Relaxed structures from a DFT study of CHNH2 adsorbed on Ru/Si-terminated CsCl-type RuSi(110)

They can include metastable forms and reference structures, such as a clean host or a free molecule. Learned potentials proposed many of the starting structures, and made any amorphous part.

A slab (CH3NRu32Si32), relaxed in rev-vdW-DF2 with the first 32 atoms held:
69
Lattice="10.1525 0 0 -3.3842 9.5719 0 0 0 22.5" pbc="T T F"
Ru 0.846 1.196 6
Si 3.384 1.196 6
Ru 5.922 1.196 6
Si 8.46 1.196 6
Si 0 3.59 6
Ru 2.538 3.59 6
Si 5.076 3.59 6
Ru 7.614 3.59 6
Ru -0.846 5.982 6
Si 1.692 5.982 6
Ru 4.23 5.982 6
Si 6.768 5.982 6
Si -1.692 8.375 6
Ru 0.846 8.375 6
Si 3.384 8.375 6
Ru 5.922 8.375 6
Si 0 0 8.072
Ru 2.538 0 8.072
Si 5.076 0 8.072
Ru 7.614 0 8.072
Ru -0.846 2.393 8.072
Si 1.692 2.393 8.072
Ru 4.23 2.393 8.072
Si 6.768 2.393 8.072
Si -1.692 4.786 8.072
Ru 0.846 4.786 8.072
Si 3.384 4.786 8.072
Ru 5.922 4.786 8.072
Ru -2.538 7.179 8.072
Si 0 7.179 8.072
Ru 2.538 7.179 8.072
Si 5.076 7.179 8.072
Ru 0.823 1.211 10.079
Ru 5.924 1.197 10.085
Ru 2.537 3.594 10.076
Ru 7.619 3.605 10.084
Ru 4.239 5.988 10.096
Ru 0.853 8.358 10.135
Ru 5.915 8.389 10.084
Si 3.384 1.205 10.155
Si 8.45 1.192 10.174
Si -0.002 3.572 10.191
Si 5.084 3.585 10.184
Ru -0.804 5.985 10.159
Si 1.706 5.966 10.225
Si 6.766 5.984 10.172
Si -1.717 8.39 10.173
Si 3.387 8.373 10.168
Ru 2.506 0.077 12.099
Ru 4.231 2.368 12.118
Ru 9.249 2.379 12.124
Ru 5.947 4.784 12.133
Ru 7.559 7.178 12.119
Ru 4.2 9.553 12.121
Si 10.142 0.001 12.248
Ru 0.972 4.672 12.187
Si 3.47 4.742 12.209
Si -1.662 4.788 12.204
Ru 2.558 7.098 12.198
Si 1.684 9.551 12.242
Si 1.668 2.384 12.295
Si 6.738 2.38 12.253
Si 5.025 7.157 12.326
Si -0.177 7.364 12.351
C 1.015 6.931 13.736
N 0.839 5.542 14.181
H -0.061 5.377 14.65
H 1.165 7.652 14.554
H 1.593 5.227 14.801

A slab (CH3NRu32Si32), relaxed in rev-vdW-DF2 with the first 32 atoms held:
69
Lattice="10.1525 0 0 -3.3842 9.5719 0 0 0 22.5" pbc="T T F"
Ru 0.846 1.196 6
Si 3.384 1.196 6
Ru 5.922 1.196 6
Si 8.46 1.196 6
Si 0 3.59 6
Ru 2.538 3.59 6
Si 5.076 3.59 6
Ru 7.614 3.59 6
Ru -0.846 5.982 6
Si 1.692 5.982 6
Ru 4.23 5.982 6
Si 6.768 5.982 6
Si -1.692 8.375 6
Ru 0.846 8.375 6
Si 3.384 8.375 6
Ru 5.922 8.375 6
Si 0 0 8.072
Ru 2.538 0 8.072
Si 5.076 0 8.072
Ru 7.614 0 8.072
Ru -0.846 2.393 8.072
Si 1.692 2.393 8.072
Ru 4.23 2.393 8.072
Si 6.768 2.393 8.072
Si -1.692 4.786 8.072
Ru 0.846 4.786 8.072
Si 3.384 4.786 8.072
Ru 5.922 4.786 8.072
Ru -2.538 7.179 8.072
Si 0 7.179 8.072
Ru 2.538 7.179 8.072
Si 5.076 7.179 8.072
Ru 0.856 1.196 10.095
Ru 5.921 1.197 10.081
Ru 2.495 3.622 10.125
Ru 7.61 3.599 10.095
Ru -0.801 5.953 10.125
Ru 4.231 5.976 10.094
Ru 0.84 8.374 10.094
Ru 5.923 8.375 10.081
Si 3.386 1.193 10.183
Si 8.456 1.19 10.168
Si -0.012 3.572 10.199
Si 5.079 3.59 10.184
Si 1.706 6.002 10.201
Si 6.764 5.983 10.182
Si -1.693 8.378 10.184
Si 3.387 8.379 10.174
Ru 7.616 0.002 12.115
Ru 4.232 2.391 12.114
Ru 9.286 2.364 12.118
Ru 5.918 4.788 12.139
Ru 2.558 7.207 12.125
Ru 7.612 7.18 12.114
Ru -0.843 9.569 12.139
Si 1.693 2.376 12.233
Si 3.395 4.788 12.241
Si 8.443 4.781 12.231
Si -0.003 7.191 12.241
Si 5.085 0.018 12.289
Si 6.756 2.383 12.293
Ru 0.844 4.784 12.294
Si 5.09 7.194 12.29
Si 6.763 9.557 12.292
C 0.85 4.805 14.292
H -0.322 3.206 14.782
H 1.412 5.579 14.838
N 0.244 3.983 15.135
H 0.316 4.088 16.146

A slab (CH3NRu32Si32), relaxed in rev-vdW-DF2 with the first 32 atoms held:
69
Lattice="10.1525 0 0 -3.3842 9.5719 0 0 0 22.5" pbc="T T F"
Ru 0.846 1.196 6
Si 3.384 1.196 6
Ru 5.922 1.196 6
Si 8.46 1.196 6
Si 0 3.59 6
Ru 2.538 3.59 6
Si 5.076 3.59 6
Ru 7.614 3.59 6
Ru -0.846 5.982 6
Si 1.692 5.982 6
Ru 4.23 5.982 6
Si 6.768 5.982 6
Si -1.692 8.375 6
Ru 0.846 8.375 6
Si 3.384 8.375 6
Ru 5.922 8.375 6
Si 0 0 8.072
Ru 2.538 0 8.072
Si 5.076 0 8.072
Ru 7.614 0 8.072
Ru -0.846 2.393 8.072
Si 1.692 2.393 8.072
Ru 4.23 2.393 8.072
Si 6.768 2.393 8.072
Si -1.692 4.786 8.072
Ru 0.846 4.786 8.072
Si 3.384 4.786 8.072
Ru 5.922 4.786 8.072
Ru -2.538 7.179 8.072
Si 0 7.179 8.072
Ru 2.538 7.179 8.072
Si 5.076 7.179 8.072
Ru 5.905 1.208 10.082
Ru 2.53 3.585 10.081
Ru 7.601 3.596 10.079
Ru -0.843 5.977 10.082
Ru 4.232 5.993 10.079
Ru 0.829 8.392 10.097
Ru 0.866 1.161 10.162
Si 3.388 1.192 10.195
Si 8.424 1.221 10.171
Si -0.004 3.599 10.158
Si 5.074 3.593 10.169
Si 1.698 5.979 10.177
Si 6.774 5.977 10.177
Si -1.689 8.36 10.176
Si 3.377 8.378 10.16
Ru 5.959 8.377 10.179
Ru 7.539 0.006 12.115
Ru 4.211 2.413 12.119
Ru -0.862 2.466 12.112
Ru 0.855 4.771 12.125
Ru 5.904 4.803 12.114
Ru 2.558 7.185 12.115
Si 1.697 2.411 12.195
Ru -2.387 7.071 12.175
Si 0.094 7.118 12.213
Si 5.058 7.164 12.228
Ru -0.737 9.477 12.227
Si 5.087 0.001 12.309
Si 9.914 0.181 12.3
Si 6.76 2.405 12.256
Si 3.388 4.801 12.261
Si 8.46 4.763 12.336
C -2.474 8.881 13.474
H -2.783 7.876 13.944
N -1.488 9.527 14.27
H 1.669 0.894 14.613
H -1.014 8.951 14.97
